Relaxed structures from a DFT study of the gas-phase ligand exchange IrCl3 + BH3 → IrHCl2 + BH2Cl

They can include metastable forms and fragments. Learned potentials proposed many of the starting structures.

The products' complex (1 B, 3 Cl, 3 H and 1 Ir atoms, triplet), relaxed in ωB97X-D3(BJ):
8
pbc="F F F"
Ir -0.867 0.487 0.38
Cl -2.833 0.84 -0.541
Cl 1.106 -0.137 1.566
Cl -0.257 -1.965 -0.452
B 1.044 -0.658 -0.314
H -0.901 1.917 0.983
H 2.125 -0.895 -0.75
H 0.583 0.411 -0.873

The reactants' complex (1 B, 3 Cl, 3 H and 1 Ir atoms, triplet), relaxed in ωB97X-D3(BJ):
8
pbc="F F F"
Ir -0.607 -0.567 0.154
Cl -2.118 1.034 0.329
Cl 0.897 -2.136 0.542
Cl -1.996 -1.961 -0.922
B 0.895 0.836 -0.227
H 0.548 1.934 -0.525
H 1.992 0.419 -0.423
H 0.389 0.441 1.072
